Relaxed point defects in Ta5Sb2Ir4Al4NbPt2 (C2)

Each is one defect in a periodic cell, named by the atoms that it adds and removes. Nearby atoms may have rearranged, and its site needn't be the most stable one. Unless it was free, the lattice is the bulk crystal's, which may come from another functional.

One Pt vacancy (Al16Ir16Nb4Pt7Sb8Ta20), relaxed in r2SCAN:
71
Lattice="-3.0475 9.1038 6.0914 0 18.2077 0 -18.2744 18.2077 12.1881" pbc="T T T"
Ir -1.511 7.544 1.537
Pt -1.518 13.651 1.522
Ir -1.498 19.779 1.522
Ta -3.052 6.033 3.042
Sb -3.035 9.11 3.048
Ta -3.041 12.178 3.042
Ta -3.031 18.207 3.048
Al -3.012 21.235 3.045
Al -3.044 15.179 3.08
Ir -4.567 7.561 4.561
Pt -4.555 13.658 4.582
Ir -4.56 19.755 4.566
Al -3.056 12.137 6.082
Ta -6.099 12.177 6.097
Nb -9.132 15.139 6.101
Al -6.053 15.178 6.093
Ta -6.083 18.203 6.097
Al -6.097 21.238 6.083
Ta -9.142 21.281 6.097
Nb -6.1 24.248 6.088
Al -3.042 24.274 6.08
Sb -6.086 27.319 6.101
Pt -7.612 13.651 7.621
Ir -10.688 16.642 7.62
Ir -7.617 19.757 7.616
Pt -10.656 22.755 7.626
Ir -7.62 25.766 7.621
Ir -10.684 28.879 7.619
Ta -12.324 15.012 9.004
Al -9.174 15.178 9.14
Sb -12.186 18.184 9.14
Ta -9.149 18.203 9.136
Al -9.136 21.239 9.148
Ta -12.192 21.275 9.146
Ta -9.132 24.244 9.145
Ta -12.19 27.308 9.137
Sb -9.144 27.322 9.132
Al -12.179 30.343 9.145
Ta -9.133 30.384 9.135
Al -12.189 24.274 9.151
Ir -13.706 16.643 10.641
Ir -13.705 28.879 10.647
Pt -10.687 31.868 10.638
Ir -10.67 19.755 10.667
Pt -13.734 22.744 10.682
Ir -10.654 25.767 10.662
Sb -15.223 18.223 12.18
Ta -12.199 18.205 12.184
Al -12.22 21.233 12.187
Al -15.224 24.282 12.178
Sb -18.273 27.277 12.188
Ta -15.232 27.322 12.185
Sb -12.198 27.309 12.187
Al -15.228 30.341 12.158
Nb -15.225 33.348 12.19
Al -12.186 33.385 12.156
Ta -18.266 36.412 12.192
Ta -15.366 21.405 12.32
Nb -18.123 24.107 12.335
Ir -16.754 28.864 13.709
Ir -16.757 34.869 13.713
Ta -18.139 39.613 15.098
Al -18.285 24.282 15.237
Ta -18.273 27.324 15.235
Ta -18.278 33.346 15.228
Sb -18.278 36.437 15.237
Al -18.276 30.343 15.261
Pt -19.78 40.951 16.728
Ir -19.796 28.883 16.776
Ir -19.783 34.857 16.763
Ta -21.313 39.482 18.273
